Relaxed structures from a DFT study of these cases:
- tricarbonyl(trimethylenemethane)ruthenium adsorbed on a full inhibitor layer of 3-hexyne (bound by hexyne → C6H9* + ½ H2; 2.8 per nm²) on bare TiN(100)
- the reaction Ru(tmm)(CO)3 → Ru(tmm)(CO)2* + CO* (Ru(tmm)(CO)3 = tricarbonyl(trimethylenemethane)ruthenium) at a full inhibitor layer of 3-hexyne (bound by hexyne → C6H9* + ½ H2; 2.8 per nm²) on bare TiN(100)
- tricarbonyl(trimethylenemethane)ruthenium adsorbed on a full inhibitor layer of 3-hexyne (bound by hexyne → C6H9* + ½ H2; 2.8 per nm²), less one molecule per cell, on bare TiN(100)

They can include metastable forms and reference structures, such as a clean host or a free molecule. Learned potentials proposed many of the starting structures, and made any amorphous part.

A slab (C37H51N80O3RuTi80), relaxed in r2SCAN+rVV10 with the first 80 atoms held:
252
Lattice="13.3585 0 0 0 13.3585 0 0 0 27.5" pbc="T T F"
N 0 0 6
N 6.679 0 6
Ti 4.676 0.668 6
Ti 11.355 0.668 6
N 2.672 1.336 6
N 9.351 1.336 6
Ti 0.668 2.004 6
Ti 7.347 2.004 6
N 5.343 2.672 6
N 12.023 2.672 6
Ti 3.34 3.34 6
Ti 10.019 3.34 6
N 1.336 4.008 6
N 8.015 4.008 6
Ti 6.011 4.676 6
Ti 12.691 4.676 6
N 4.008 5.343 6
N 10.687 5.343 6
Ti 2.004 6.011 6
Ti 8.683 6.011 6
N 0 6.679 6
N 6.679 6.679 6
Ti 4.676 7.347 6
Ti 11.355 7.347 6
N 2.672 8.015 6
N 9.351 8.015 6
Ti 0.668 8.683 6
Ti 7.347 8.683 6
N 5.343 9.351 6
N 12.023 9.351 6
Ti 3.34 10.019 6
Ti 10.019 10.019 6
N 1.336 10.687 6
N 8.015 10.687 6
Ti 6.011 11.355 6
Ti 12.691 11.355 6
N 4.008 12.023 6
N 10.687 12.023 6
Ti 2.004 12.691 6
Ti 8.683 12.691 6
Ti 0 0 8.112
Ti 6.679 0 8.112
N 4.676 0.668 8.112
N 11.355 0.668 8.112
Ti 2.672 1.336 8.112
Ti 9.351 1.336 8.112
N 0.668 2.004 8.112
N 7.347 2.004 8.112
Ti 5.343 2.672 8.112
Ti 12.023 2.672 8.112
N 3.34 3.34 8.112
N 10.019 3.34 8.112
Ti 1.336 4.008 8.112
Ti 8.015 4.008 8.112
N 6.011 4.676 8.112
N 12.691 4.676 8.112
Ti 4.008 5.343 8.112
Ti 10.687 5.343 8.112
N 2.004 6.011 8.112
N 8.683 6.011 8.112
Ti 0 6.679 8.112
Ti 6.679 6.679 8.112
N 4.676 7.347 8.112
N 11.355 7.347 8.112
Ti 2.672 8.015 8.112
Ti 9.351 8.015 8.112
N 0.668 8.683 8.112
N 7.347 8.683 8.112
Ti 5.343 9.351 8.112
Ti 12.023 9.351 8.112
N 3.34 10.019 8.112
N 10.019 10.019 8.112
Ti 1.336 10.687 8.112
Ti 8.015 10.687 8.112
N 6.011 11.355 8.112
N 12.691 11.355 8.112
Ti 4.008 12.023 8.112
Ti 10.687 12.023 8.112
N 2.004 12.691 8.112
N 8.683 12.691 8.112
N 6.677 0 10.243
Ti 4.701 0.658 10.217
Ti 11.336 0.69 10.244
N 2.673 1.332 10.232
Ti 0.647 2.004 10.216
Ti 7.368 1.984 10.22
N 5.351 2.676 10.233
Ti 10.05 3.342 10.237
Ti 3.347 3.358 10.212
N 1.334 4.014 10.234
N 8.018 4.01 10.238
Ti 5.991 4.71 10.216
Ti 12.664 4.666 10.216
N 4.005 5.351 10.247
Ti 2.035 6.027 10.238
Ti 8.69 6.018 10.243
N 0.007 6.68 10.232
Ti 11.354 7.331 10.244
Ti 0.68 8.711 10.216
Ti 3.349 9.997 10.248
Ti 9.995 10.023 10.242
N 1.344 10.687 10.243
Ti 12.705 11.342 10.235
Ti 6.034 11.351 10.246
N 4.012 12.016 10.245
N 10.683 12.025 10.249
Ti 1.994 12.662 10.218
Ti 8.656 12.693 10.236
N 13.35 13.356 10.242
N 9.354 1.335 10.252
N 12.027 2.667 10.251
N 10.682 5.344 10.255
N 6.681 6.682 10.262
Ti 4.681 7.353 10.256
N 2.673 8.016 10.252
N 9.344 8.016 10.254
Ti 7.315 8.68 10.252
N 12.014 9.347 10.251
N 5.339 9.354 10.265
N 8.014 10.681 10.251
Ti 2.674 1.336 12.207
Ti 5.344 2.674 12.216
Ti 1.339 4.002 12.215
Ti 8.019 4.019 12.217
Ti 13.357 6.674 12.227
Ti 9.353 8.004 12.249
Ti 4.011 12.023 12.237
Ti 10.685 12.025 12.238
Ti 0 13.356 12.231
N 0.693 1.993 12.337
N 7.344 2.042 12.29
N 3.332 3.318 12.347
N 10.001 3.325 12.326
N 6.026 4.65 12.298
N 12.717 4.695 12.296
N 2.001 5.997 12.339
Ti 2.658 8.032 12.348
N 0.639 8.676 12.271
N 7.353 8.661 12.346
Ti 12.021 9.351 12.268
N 3.357 10.029 12.332
N 6.002 11.391 12.324
N 8.69 12.683 12.329
Ti 6.67 0.034 12.395
N 4.659 0.679 12.357
N 11.363 0.663 12.378
Ti 9.339 1.333 12.356
Ti 12.049 2.68 12.373
Ti 3.998 5.319 12.387
Ti 10.707 5.317 12.403
N 8.684 6.004 12.376
Ti 6.638 6.663 12.388
N 11.356 7.343 12.391
N 4.66 7.368 12.364
N 10.022 10.014 12.365
Ti 1.336 10.701 12.392
Ti 7.987 10.687 12.356
N 12.682 11.361 12.385
N 2.005 12.702 12.362
Ti 5.336 9.356 12.478
H 0.104 7.275 14.433
C 6.723 0.396 14.623
C 4.129 5.096 14.643
C 1.438 10.542 14.638
C 12.484 2.882 14.696
C 10.743 4.848 14.726
H 1.328 6.007 14.725
C 2.115 8.017 14.725
C 5.571 9.611 14.728
C 7.903 0.83 14.824
C 9.214 1.168 14.834
C 11.628 3.787 14.801
H 9.709 4.507 14.78
C 5.169 5.793 14.826
C 6.389 6.399 14.815
C 1.818 9.34 14.785
C 6.731 10.149 14.788
C 7.966 10.672 14.808
H 8.027 11.757 14.874
H 10.055 12.531 14.92
H 2.571 13.037 14.916
H 9.473 2.218 14.974
H 7.55 4.58 14.998
C 1.019 7.014 14.984
H 6.417 7.472 15.011
H 3.123 7.691 14.968
O 12.092 9.168 14.955
H 10.062 10.249 14.972
H 11.242 0.475 15.054
H 13.222 0.937 15.12
H 2.191 4.284 15.056
H 8.491 6.079 15.122
H 4.715 0.705 15.194
H 9.034 8.829 15.198
H 0.216 12.186 15.198
C 10.238 0.169 15.338
H 1.034 2.203 15.268
H 10.515 6.938 15.285
C 7.548 5.608 15.384
C 9.122 9.905 15.389
H 5.292 12.44 15.433
C 5.583 0.133 15.547
C 13.341 1.966 15.479
H 3.534 3.286 15.516
C 3.19 4.33 15.51
C 11.014 6.033 15.639
C 1.074 11.629 15.598
H 12.079 6.246 15.69
H 3.808 9.855 15.907
C 2.237 12.584 15.852
H 0.7 7.01 16.03
C 4.784 9.373 15.997
H 4.572 8.302 16.078
C 12.142 9.08 16.101
H 3.085 12.049 16.285
H 10.207 0.062 16.427
H 1.951 0.024 16.54
H 7.5 5.531 16.477
H 9.16 10.04 16.476
H 0.747 11.2 16.551
H 10.67 5.846 16.664
C 3.089 4.85 16.941
H 2.76 5.891 16.95
C 5.863 0.452 17.01
C 13.072 2.033 16.98
H 6.124 1.506 17.129
H 12.041 1.749 17.197
H 5.7 10.9 17.245
H 13.223 3.053 17.342
C 5.484 9.83 17.273
H 4.064 4.809 17.428
H 6.435 9.306 17.404
H 6.704 13.218 17.378
H 0.376 1.366 17.536
H 2.382 4.258 17.528
H 1.593 8.641 17.499
H 4.994 0.239 17.637
H 0.195 6.577 17.804
Ru 12.18 9.101 18.015
H 4.864 9.629 18.15
C 11.899 10.988 18.112
O 11.759 12.118 18.223
C 10.372 8.532 18.282
C 1.047 9.08 18.328
O 9.32 8.127 18.48
C 13.036 7.103 18.595
H 1.445 10.009 18.718
H 12.354 6.505 19.188
C 0.299 8.235 19.206
C 12.835 8.922 20.153
H 13.189 9.857 20.571
H 12.161 8.346 20.774

A slab (C37H51N80O3RuTi80), relaxed in r2SCAN+rVV10 with the first 80 atoms held:
252
Lattice="13.3585 0 0 0 13.3585 0 0 0 27.5" pbc="T T F"
N 0 0 6
N 6.679 0 6
Ti 4.676 0.668 6
Ti 11.355 0.668 6
N 2.672 1.336 6
N 9.351 1.336 6
Ti 0.668 2.004 6
Ti 7.347 2.004 6
N 5.343 2.672 6
N 12.023 2.672 6
Ti 3.34 3.34 6
Ti 10.019 3.34 6
N 1.336 4.008 6
N 8.015 4.008 6
Ti 6.011 4.676 6
Ti 12.691 4.676 6
N 4.008 5.343 6
N 10.687 5.343 6
Ti 2.004 6.011 6
Ti 8.683 6.011 6
N 0 6.679 6
N 6.679 6.679 6
Ti 4.676 7.347 6
Ti 11.355 7.347 6
N 2.672 8.015 6
N 9.351 8.015 6
Ti 0.668 8.683 6
Ti 7.347 8.683 6
N 5.343 9.351 6
N 12.023 9.351 6
Ti 3.34 10.019 6
Ti 10.019 10.019 6
N 1.336 10.687 6
N 8.015 10.687 6
Ti 6.011 11.355 6
Ti 12.691 11.355 6
N 4.008 12.023 6
N 10.687 12.023 6
Ti 2.004 12.691 6
Ti 8.683 12.691 6
Ti 0 0 8.112
Ti 6.679 0 8.112
N 4.676 0.668 8.112
N 11.355 0.668 8.112
Ti 2.672 1.336 8.112
Ti 9.351 1.336 8.112
N 0.668 2.004 8.112
N 7.347 2.004 8.112
Ti 5.343 2.672 8.112
Ti 12.023 2.672 8.112
N 3.34 3.34 8.112
N 10.019 3.34 8.112
Ti 1.336 4.008 8.112
Ti 8.015 4.008 8.112
N 6.011 4.676 8.112
N 12.691 4.676 8.112
Ti 4.008 5.343 8.112
Ti 10.687 5.343 8.112
N 2.004 6.011 8.112
N 8.683 6.011 8.112
Ti 0 6.679 8.112
Ti 6.679 6.679 8.112
N 4.676 7.347 8.112
N 11.355 7.347 8.112
Ti 2.672 8.015 8.112
Ti 9.351 8.015 8.112
N 0.668 8.683 8.112
N 7.347 8.683 8.112
Ti 5.343 9.351 8.112
Ti 12.023 9.351 8.112
N 3.34 10.019 8.112
N 10.019 10.019 8.112
Ti 1.336 10.687 8.112
Ti 8.015 10.687 8.112
N 6.011 11.355 8.112
N 12.691 11.355 8.112
Ti 4.008 12.023 8.112
Ti 10.687 12.023 8.112
N 2.004 12.691 8.112
N 8.683 12.691 8.112
N 13.351 0 10.24
Ti 4.705 0.658 10.217
Ti 11.335 0.693 10.242
N 2.675 1.334 10.232
Ti 0.648 2.008 10.216
Ti 7.369 1.982 10.223
N 5.351 2.676 10.235
Ti 10.047 3.34 10.239
Ti 3.347 3.36 10.213
N 1.334 4.017 10.236
N 8.017 4.009 10.239
Ti 5.99 4.709 10.218
Ti 12.663 4.67 10.217
N 4.004 5.352 10.248
Ti 2.033 6.029 10.242
Ti 8.693 6.019 10.249
N 0.006 6.683 10.24
Ti 0.679 8.711 10.221
Ti 7.317 8.672 10.247
N 12.017 9.349 10.246
Ti 3.348 9.995 10.241
Ti 9.998 10.016 10.239
N 1.346 10.689 10.243
Ti 6.034 11.347 10.245
Ti 12.707 11.342 10.232
N 4.013 12.016 10.243
N 10.684 12.026 10.246
Ti 1.997 12.666 10.215
Ti 8.656 12.695 10.234
N 6.678 13.355 10.244
N 9.353 1.335 10.253
N 12.027 2.67 10.25
N 10.682 5.345 10.257
N 6.68 6.679 10.262
Ti 11.353 7.337 10.251
Ti 4.678 7.354 10.259
N 2.671 8.016 10.257
N 9.344 8.015 10.25
N 5.34 9.352 10.262
N 8.015 10.677 10.25
Ti 2.676 1.338 12.206
Ti 5.347 2.669 12.218
Ti 1.337 4.007 12.219
Ti 8.021 4.02 12.22
Ti 13.354 6.684 12.238
Ti 4.012 12.025 12.233
Ti 10.687 12.032 12.229
Ti 0.003 13.357 12.226
N 0.693 1.995 12.334
N 7.34 2.036 12.304
N 3.332 3.319 12.349
N 9.998 3.323 12.325
N 6.023 4.649 12.297
N 12.717 4.696 12.295
Ti 9.355 7.997 12.259
N 0.639 8.688 12.282
N 7.347 8.656 12.319
Ti 12.024 9.371 12.274
N 3.361 10.027 12.316
N 10.028 10.024 12.34
Ti 8.002 10.675 12.34
N 6.005 11.381 12.323
N 2.011 12.708 12.349
N 8.692 12.671 12.335
Ti 6.674 0.009 12.394
N 4.662 0.677 12.357
N 11.363 0.664 12.381
Ti 9.328 1.327 12.364
Ti 12.044 2.675 12.363
Ti 3.992 5.322 12.386
Ti 10.711 5.32 12.413
N 1.995 6.003 12.356
N 8.683 6.001 12.382
Ti 6.632 6.66 12.387
N 11.357 7.347 12.4
N 4.659 7.37 12.37
Ti 2.655 8.031 12.365
Ti 1.341 10.703 12.377
N 12.688 11.371 12.376
Ti 5.333 9.37 12.476
H 9.898 9.016 14.521
C 6.698 0.255 14.639
C 4.089 5.119 14.648
H 0.036 7.487 14.556
C 1.611 10.681 14.639
C 12.526 2.853 14.709
C 10.783 4.821 14.694
C 2.097 8.112 14.739
C 5.604 9.646 14.723
C 7.86 0.731 14.828
C 9.144 1.174 14.819
C 11.658 3.743 14.78
H 9.748 4.482 14.751
C 5.152 5.779 14.826
H 1.194 6.151 14.775
C 6.393 6.347 14.812
C 1.878 9.456 14.809
O 12.057 9.563 14.765
C 6.809 10.085 14.786
C 8.138 10.255 14.807
H 1.662 12.783 14.846
H 7.499 4.488 14.926
H 8.39 8.13 14.861
H 9.303 2.246 14.952
H 3.094 7.744 14.974
H 8.555 11.243 14.991
H 11.215 0.635 15.055
H 13.205 0.894 15.144
H 1.09 2.102 15.126
H 2.112 4.413 15.061
H 8.485 5.947 15.135
C 0.959 7.174 15.064
H 6.439 7.408 15.059
C 8.97 9.025 15.094
H 10.116 12.611 15.059
H 4.669 0.531 15.161
H 10.605 6.897 15.333
C 10.238 0.293 15.386
C 0.052 1.93 15.441
C 7.523 5.498 15.36
H 5.283 12.279 15.438
H 3.402 3.332 15.496
C 3.115 4.393 15.508
C 1.431 11.907 15.463
C 5.542 13.341 15.539
C 11.065 5.963 15.662
H 0.365 11.993 15.712
H 12.136 6.136 15.753
C 12.07 9.621 15.916
H 4.627 8.267 16.01
C 4.849 9.34 15.997
H 3.875 9.828 15.969
H 0.706 7.158 16.132
H 9.254 8.952 16.15
H 7.456 5.366 16.447
H 10.225 0.293 16.482
H 3.334 11.923 16.494
H 10.683 5.735 16.66
C 2.271 11.967 16.735
C 3.059 4.901 16.945
C 5.795 0.335 17.002
C 13.288 2.074 16.956
H 2.77 5.954 16.971
H 6.025 1.398 17.104
H 12.093 12.524 17.118
H 9.856 11.463 17.175
H 12.276 1.831 17.284
H 0.137 3.103 17.254
C 5.584 9.703 17.282
H 5.819 10.769 17.315
H 2.091 12.902 17.273
H 4.041 4.815 17.413
H 6.528 9.156 17.361
H 2.05 11.135 17.403
H 6.648 13.131 17.387
H 0.631 1.415 17.473
H 2.341 4.332 17.54
H 4.926 0.108 17.624
Ru 12.053 9.749 17.82
C 12.351 11.966 18.009
C 0.489 9.131 18.09
C 10.166 10.941 18.072
H 4.974 9.46 18.156
C 11.207 8.097 18.28
O 1.544 8.743 18.3
H 13.281 12.24 18.491
H 9.386 10.409 18.603
O 10.644 7.185 18.677
C 11.295 11.422 18.804
C 11.726 10.581 19.876
H 12.644 10.826 20.394
H 10.981 10.046 20.453

A slab (C30H45N80Ti80), relaxed in r2SCAN+rVV10 with the first 80 atoms held:
235
Lattice="13.3585 0 0 0 13.3585 0 0 0 25" pbc="T T F"
N 0 0 6
N 6.679 0 6
Ti 4.676 0.668 6
Ti 11.355 0.668 6
N 2.672 1.336 6
N 9.351 1.336 6
Ti 0.668 2.004 6
Ti 7.347 2.004 6
N 5.343 2.672 6
N 12.023 2.672 6
Ti 3.34 3.34 6
Ti 10.019 3.34 6
N 1.336 4.008 6
N 8.015 4.008 6
Ti 6.011 4.676 6
Ti 12.691 4.676 6
N 4.008 5.343 6
N 10.687 5.343 6
Ti 2.004 6.011 6
Ti 8.683 6.011 6
N 0 6.679 6
N 6.679 6.679 6
Ti 4.676 7.347 6
Ti 11.355 7.347 6
N 2.672 8.015 6
N 9.351 8.015 6
Ti 0.668 8.683 6
Ti 7.347 8.683 6
N 5.343 9.351 6
N 12.023 9.351 6
Ti 3.34 10.019 6
Ti 10.019 10.019 6
N 1.336 10.687 6
N 8.015 10.687 6
Ti 6.011 11.355 6
Ti 12.691 11.355 6
N 4.008 12.023 6
N 10.687 12.023 6
Ti 2.004 12.691 6
Ti 8.683 12.691 6
Ti 0 0 8.112
Ti 6.679 0 8.112
N 4.676 0.668 8.112
N 11.355 0.668 8.112
Ti 2.672 1.336 8.112
Ti 9.351 1.336 8.112
N 0.668 2.004 8.112
N 7.347 2.004 8.112
Ti 5.343 2.672 8.112
Ti 12.023 2.672 8.112
N 3.34 3.34 8.112
N 10.019 3.34 8.112
Ti 1.336 4.008 8.112
Ti 8.015 4.008 8.112
N 6.011 4.676 8.112
N 12.691 4.676 8.112
Ti 4.008 5.343 8.112
Ti 10.687 5.343 8.112
N 2.004 6.011 8.112
N 8.683 6.011 8.112
Ti 0 6.679 8.112
Ti 6.679 6.679 8.112
N 4.676 7.347 8.112
N 11.355 7.347 8.112
Ti 2.672 8.015 8.112
Ti 9.351 8.015 8.112
N 0.668 8.683 8.112
N 7.347 8.683 8.112
Ti 5.343 9.351 8.112
Ti 12.023 9.351 8.112
N 3.34 10.019 8.112
N 10.019 10.019 8.112
Ti 1.336 10.687 8.112
Ti 8.015 10.687 8.112
N 6.011 11.355 8.112
N 12.691 11.355 8.112
Ti 4.008 12.023 8.112
Ti 10.687 12.023 8.112
N 2.004 12.691 8.112
N 8.683 12.691 8.112
N 13.351 0.002 10.24
Ti 4.702 0.658 10.218
Ti 11.334 0.692 10.243
N 2.674 1.333 10.234
Ti 0.648 2.005 10.216
Ti 7.369 1.983 10.224
N 5.351 2.676 10.236
Ti 10.047 3.342 10.241
Ti 3.348 3.36 10.215
N 1.334 4.015 10.237
N 8.016 4.008 10.241
Ti 5.99 4.709 10.22
Ti 12.664 4.667 10.217
N 4.004 5.353 10.248
Ti 2.033 6.026 10.244
Ti 8.69 6.016 10.246
N 0.006 6.681 10.238
Ti 11.351 7.322 10.236
N 9.344 8.014 10.248
Ti 0.688 8.71 10.21
Ti 7.316 8.674 10.246
N 12.016 9.348 10.237
Ti 9.99 10.023 10.23
N 1.345 10.688 10.242
Ti 6.035 11.348 10.245
Ti 12.712 11.352 10.223
N 4.013 12.017 10.247
N 10.684 12.026 10.244
Ti 1.995 12.662 10.219
Ti 8.657 12.695 10.233
N 6.677 13.356 10.244
N 9.353 1.336 10.255
N 12.027 2.668 10.252
N 10.682 5.341 10.258
N 6.679 6.68 10.262
Ti 4.678 7.355 10.262
N 2.673 8.017 10.261
N 5.339 9.354 10.263
Ti 3.346 10 10.251
N 8.013 10.679 10.25
Ti 0.001 -0.001 12.229
Ti 2.674 1.336 12.21
Ti 5.345 2.671 12.22
Ti 1.339 4.006 12.219
Ti 8.019 4.019 12.222
Ti 13.35 6.68 12.236
Ti 9.357 8 12.247
Ti 12.021 9.356 12.218
Ti 4.008 12.023 12.239
Ti 10.689 12.028 12.231
N 0.692 1.996 12.329
N 7.341 2.035 12.306
N 9.999 3.322 12.331
N 6.023 4.651 12.302
N 12.715 4.695 12.294
N 0.632 8.682 12.269
N 7.357 8.658 12.327
N 3.356 10.031 12.342
N 10.031 10.015 12.346
Ti 8.014 10.678 12.346
N 6.007 11.385 12.32
N 8.693 12.673 12.326
Ti 6.673 0.012 12.394
N 4.663 0.677 12.354
N 11.364 0.663 12.379
Ti 9.331 1.327 12.37
Ti 12.044 2.678 12.368
N 3.332 3.321 12.355
Ti 3.996 5.324 12.394
Ti 10.708 5.318 12.414
N 1.996 6.003 12.352
N 8.685 6.002 12.378
Ti 6.638 6.662 12.388
N 4.66 7.373 12.366
N 11.358 7.351 12.396
Ti 2.645 8.034 12.356
Ti 1.328 10.709 12.406
N 12.679 11.36 12.373
N 2.007 12.706 12.372
Ti 5.346 9.367 12.47
H 0.838 6.163 14.539
C 6.687 0.253 14.641
C 4.104 5.181 14.643
C 1.394 10.556 14.627
C 12.52 2.856 14.699
C 10.777 4.823 14.725
C 5.664 9.637 14.692
C 7.861 0.695 14.834
C 9.161 1.097 14.82
C 11.656 3.749 14.799
H 9.743 4.478 14.753
C 5.177 5.828 14.829
C 6.417 6.389 14.819
H 13.21 7.637 14.786
C 1.967 8.015 14.806
H 8.965 8.4 14.83
C 1.751 9.346 14.822
C 6.869 10.067 14.793
C 8.166 10.408 14.832
H 7.536 4.538 14.947
H 10.207 9.67 14.934
H 10.176 12.531 14.857
H 13.258 0.897 15.018
H 9.353 2.157 14.998
H 6.48 7.458 15.027
H 2.951 7.61 15.032
H 8.402 11.459 14.985
H 4.651 0.536 15.12
H 11.224 0.569 15.117
H 1.097 2.145 15.103
H 2.092 4.633 15.098
H 8.511 6.011 15.122
C 0.777 7.124 15.066
C 10.241 0.16 15.333
H 10.742 6.94 15.285
C 9.201 9.387 15.252
C 0.062 1.916 15.391
C 7.556 5.554 15.365
H 0.088 12.05 15.353
H 5.238 12.271 15.381
H 1.777 12.481 15.43
H 3.297 3.437 15.478
C 3.098 4.517 15.519
C 5.508 13.327 15.509
C 1.081 11.647 15.6
C 11.033 5.972 15.698
H 3.876 9.962 15.8
H 4.499 8.345 15.9
C 4.806 9.396 15.906
H 12.088 6.028 15.953
H 0.678 6.873 16.128
H 9.214 9.252 16.339
H 10.165 13.347 16.412
H 7.501 5.441 16.454
H 10.482 5.83 16.634
C 13.283 1.939 16.911
C 5.72 0.286 16.985
C 3.115 4.995 16.967
H 2.913 6.066 17.022
H 5.947 1.346 17.12
C 1.115 11.214 17.062
H 12.278 1.641 17.212
C 5.479 9.708 17.236
H 0.397 10.411 17.238
H 0.103 2.947 17.291
H 2.104 10.834 17.326
H 5.8 10.751 17.281
H 0.644 1.261 17.376
H 4.096 4.819 17.413
H 6.366 9.085 17.376
H 6.56 13.072 17.383
H 4.831 0.045 17.573
H 2.364 4.472 17.566
H 0.874 12.042 17.732
H 4.799 9.523 18.072

A slab (C37H51N80O3RuTi80), relaxed in r2SCAN+rVV10 with the first 80 atoms held:
252
Lattice="13.3585 0 0 0 13.3585 0 0 0 27.5" pbc="T T F"
N 0 0 6
N 6.679 0 6
Ti 4.676 0.668 6
Ti 11.355 0.668 6
N 2.672 1.336 6
N 9.351 1.336 6
Ti 0.668 2.004 6
Ti 7.347 2.004 6
N 5.343 2.672 6
N 12.023 2.672 6
Ti 3.34 3.34 6
Ti 10.019 3.34 6
N 1.336 4.008 6
N 8.015 4.008 6
Ti 6.011 4.676 6
Ti 12.691 4.676 6
N 4.008 5.343 6
N 10.687 5.343 6
Ti 2.004 6.011 6
Ti 8.683 6.011 6
N 0 6.679 6
N 6.679 6.679 6
Ti 4.676 7.347 6
Ti 11.355 7.347 6
N 2.672 8.015 6
N 9.351 8.015 6
Ti 0.668 8.683 6
Ti 7.347 8.683 6
N 5.343 9.351 6
N 12.023 9.351 6
Ti 3.34 10.019 6
Ti 10.019 10.019 6
N 1.336 10.687 6
N 8.015 10.687 6
Ti 6.011 11.355 6
Ti 12.691 11.355 6
N 4.008 12.023 6
N 10.687 12.023 6
Ti 2.004 12.691 6
Ti 8.683 12.691 6
Ti 0 0 8.112
Ti 6.679 0 8.112
N 4.676 0.668 8.112
N 11.355 0.668 8.112
Ti 2.672 1.336 8.112
Ti 9.351 1.336 8.112
N 0.668 2.004 8.112
N 7.347 2.004 8.112
Ti 5.343 2.672 8.112
Ti 12.023 2.672 8.112
N 3.34 3.34 8.112
N 10.019 3.34 8.112
Ti 1.336 4.008 8.112
Ti 8.015 4.008 8.112
N 6.011 4.676 8.112
N 12.691 4.676 8.112
Ti 4.008 5.343 8.112
Ti 10.687 5.343 8.112
N 2.004 6.011 8.112
N 8.683 6.011 8.112
Ti 0 6.679 8.112
Ti 6.679 6.679 8.112
N 4.676 7.347 8.112
N 11.355 7.347 8.112
Ti 2.672 8.015 8.112
Ti 9.351 8.015 8.112
N 0.668 8.683 8.112
N 7.347 8.683 8.112
Ti 5.343 9.351 8.112
Ti 12.023 9.351 8.112
N 3.34 10.019 8.112
N 10.019 10.019 8.112
Ti 1.336 10.687 8.112
Ti 8.015 10.687 8.112
N 6.011 11.355 8.112
N 12.691 11.355 8.112
Ti 4.008 12.023 8.112
Ti 10.687 12.023 8.112
N 2.004 12.691 8.112
N 8.683 12.691 8.112
Ti 4.701 0.657 10.213
N 2.672 1.332 10.233
Ti 0.643 2.007 10.211
Ti 7.365 1.98 10.218
N 5.351 2.675 10.233
Ti 10.051 3.34 10.238
Ti 3.348 3.357 10.213
N 1.335 4.014 10.231
N 8.017 4.007 10.237
Ti 5.992 4.71 10.217
Ti 12.665 4.671 10.209
N 4.005 5.351 10.245
Ti 2.034 6.027 10.235
Ti 8.687 6.012 10.239
N 0.007 6.683 10.231
Ti 11.353 7.336 10.245
N 2.671 8.017 10.25
Ti 0.674 8.719 10.218
Ti 7.317 8.677 10.246
Ti 3.354 9.996 10.241
N 1.34 10.689 10.244
Ti 6.033 11.352 10.237
N 4.012 12.017 10.242
N 10.681 12.026 10.218
Ti 1.993 12.662 10.219
N 6.683 13.354 10.243
Ti 11.328 0.662 10.275
N 9.353 1.335 10.274
N 12.025 2.662 10.252
N 10.681 5.345 10.255
N 6.68 6.682 10.259
Ti 4.682 7.354 10.253
N 9.345 8.021 10.255
N 12.014 9.35 10.259
N 5.342 9.354 10.261
Ti 10.012 10.047 10.264
N 8.018 10.68 10.26
Ti 12.678 11.348 10.264
Ti 8.68 12.685 10.267
N 13.349 13.355 10.252
Ti 0.011 0.006 12.241
Ti 2.675 1.339 12.206
Ti 5.343 2.668 12.215
Ti 1.338 4.003 12.212
Ti 8.014 4.028 12.214
Ti 0.002 6.673 12.226
Ti 4.011 12.027 12.233
N 0.695 1.997 12.329
N 7.333 2.04 12.288
N 3.333 3.321 12.349
N 9.999 3.332 12.33
N 6.023 4.65 12.3
N 12.717 4.7 12.28
N 2.002 5.997 12.326
Ti 2.657 8.032 12.34
Ti 9.352 8 12.252
N 0.645 8.675 12.267
N 7.347 8.657 12.333
Ti 12.027 9.339 12.31
N 3.359 10.03 12.321
N 10.012 9.987 12.344
N 6.002 11.381 12.307
Ti 10.683 12.029 12.338
N 4.663 0.678 12.351
N 11.369 0.7 12.393
Ti 9.322 1.349 12.368
Ti 12.05 2.678 12.386
Ti 3.998 5.323 12.379
Ti 10.708 5.316 12.392
N 8.681 6.002 12.378
Ti 6.638 6.667 12.389
N 11.355 7.334 12.376
N 4.659 7.373 12.359
Ti 1.341 10.709 12.398
Ti 7.987 10.671 12.36
N 12.72 11.355 12.367
N 2.011 12.707 12.37
N 8.663 12.691 12.354
Ti 6.686 13.353 12.424
Ti 5.328 9.362 12.48
H 0.049 7.274 14.421
C 10.86 12.028 14.436
C 6.647 0.181 14.621
C 4.076 5.167 14.647
H 1.255 5.97 14.639
C 1.482 10.509 14.638
H 8.692 2.707 14.735
C 12.507 2.928 14.655
C 2.083 7.963 14.727
O 12.09 9.206 14.652
C 5.553 9.649 14.707
C 11.663 3.847 14.802
H 9.74 4.546 14.789
C 10.772 4.894 14.759
C 5.139 5.827 14.816
C 6.376 6.409 14.796
C 1.824 9.29 14.78
H 9.964 9.435 14.783
C 6.742 10.127 14.785
C 8.046 10.419 14.841
C 7.67 0.91 14.859
H 2.229 4.115 14.925
C 0.967 6.971 14.944
H 8.574 8.342 14.948
C 8.786 1.649 14.986
H 7.498 4.569 14.984
H 6.411 7.477 15.017
H 3.077 7.614 14.995
H 8.346 11.454 14.999
H 4.605 0.463 15.083
H 0.949 1.893 15.053
H 8.467 6.046 15.149
H 2.495 13.053 15.052
H 10.595 7.02 15.215
C 8.991 9.312 15.244
H 12.867 0.954 15.336
H 4.177 2.555 15.291
H 0.193 12.075 15.274
C 7.509 5.591 15.382
H 5.203 12.221 15.419
C 13.29 1.961 15.462
C 3.109 4.424 15.505
C 5.463 13.282 15.499
H 10.831 1.284 15.64
C 11.015 6.108 15.644
C 1.079 11.544 15.626
O 11.076 12.033 15.558
H 12.078 6.276 15.793
C 12.409 9.308 15.771
H 3.817 9.893 15.928
C 9.823 1.339 16.042
H 0.657 6.921 15.994
H 4.525 8.31 16.002
C 4.777 9.375 15.977
C 2.184 12.535 15.963
C 3.767 3.177 16.091
H 2.735 5.063 16.313
H 9.134 9.275 16.33
H 3.056 12.024 16.373
H 7.435 5.499 16.472
H 9.595 0.404 16.551
H 10.564 5.971 16.633
H 0.779 11.067 16.621
H 3.051 2.578 16.66
H 4.592 3.454 16.748
H 1.842 13.277 16.686
H 9.82 2.137 16.791
C 13.337 2.326 16.944
C 5.673 0.31 16.958
H 5.918 1.37 17.044
H 0.42 3.317 17.072
H 6.449 9.172 17.345
C 5.514 9.732 17.263
H 5.768 10.794 17.294
H 12.331 2.35 17.364
H 6.504 13.103 17.387
H 0.572 1.609 17.515
H 1.664 7.752 17.477
Ru 12.911 9.764 17.52
H 4.78 0.114 17.558
C 11.274 10.582 17.942
C 1.518 8.694 17.986
H 2.365 9.372 17.979
H 4.905 9.5 18.14
H 12.772 7.105 18.252
O 10.268 11.014 18.296
C 12.706 8.046 18.788
C 0.571 8.782 19.04
H 11.9 8.114 19.509
C 0.348 10.071 19.599
H 1.174 10.773 19.646
H 12.929 10.197 20.341
